Relaxed crystal structures

Co2P (Pnma), relaxed in PBEsol:
{"group": "Pnma", "cell": {"a": 5.413, "b": 3.47, "c": 6.526}, "sites": [["Co", "4c", 0.0325, 0.25, 0.17], ["Co", "4c", 0.1456, 0.25, 0.5648], ["P", "4c", 0.2496, 0.25, 0.8788]]}

Co2As (Pnma), relaxed in r2SCAN:
{"group": "Pnma", "cell": {"a": 6.014, "b": 3.598, "c": 6.72}, "sites": [["Co", "4c", 0.0359, 0.25, 0.1715], ["Co", "4c", 0.1368, 0.25, 0.5624], ["As", "4c", 0.2565, 0.25, 0.8764]]}

CoPtSi (Pnma), relaxed in r2SCAN:
{"group": "Pnma", "cell": {"a": 5.03, "b": 3.803, "c": 8.007}, "sites": [["Co", "4c", 0.0254, 0.25, 0.2352], ["Pt", "4c", 0.212, 0.25, 0.5532], ["Si", "4c", 0.2121, 0.25, 0.8638]]}

CoPdP (Pnma), relaxed in r2SCAN:
{"group": "Pnma", "cell": {"a": 6.277, "b": 3.544, "c": 6.551}, "sites": [["Pd", "4c", 0.038, 0.25, 0.1605], ["Co", "4c", 0.1377, 0.25, 0.5734], ["P", "4c", 0.2847, 0.25, 0.8774]]}

CoNi2 (Pnma), relaxed in r2SCAN:
{"group": "Pnma", "cell": {"a": 4.231, "b": 4.016, "c": 7.47}, "sites": [["Ni", "4c", 0.3272, 0.25, -0.0009], ["Ni", "4c", 0.3285, 0.25, 0.6656], ["Co", "4c", 0.3255, 0.25, 0.3327]]}

CoNi2 (Pnma), relaxed in r2SCAN:
{"group": "Pnma", "cell": {"a": 12.078, "b": 2.448, "c": 4.296}, "sites": [["Co", "4c", 0.0826, 0.25, 0.0856], ["Ni", "4c", 0.4171, 0.25, 0.0853], ["Ni", "4c", 0.2502, 0.25, 0.7499]]}

Co2Ni (Pnma), relaxed in PBEsol:
{"group": "Pnma", "cell": {"a": 4.25, "b": 3.97, "c": 7.383}, "sites": [["Co", "4c", 0.3315, 0.25, -0.0006], ["Co", "4c", 0.3309, 0.25, 0.666], ["Ni", "4c", 0.334, 0.25, 0.3329]]}

Co2Ni (Cmcm), relaxed in r2SCAN:
{"group": "Cmcm", "cell": {"a": 4.928, "b": 8.603, "c": 12.006}, "sites": [["Ni", "4c", 0, 0.3318, 0.25], ["Ni", "4c", 0, 0.8305, 0.25], ["Co", "8g", 0.2474, 0.0804, 0.25], ["Ni", "8f", 0, 0.6676, 0.0844], ["Co", "8f", 0, 0.1654, 0.0826], ["Co", "16h", 0.249, 0.9173, 0.0823]]}
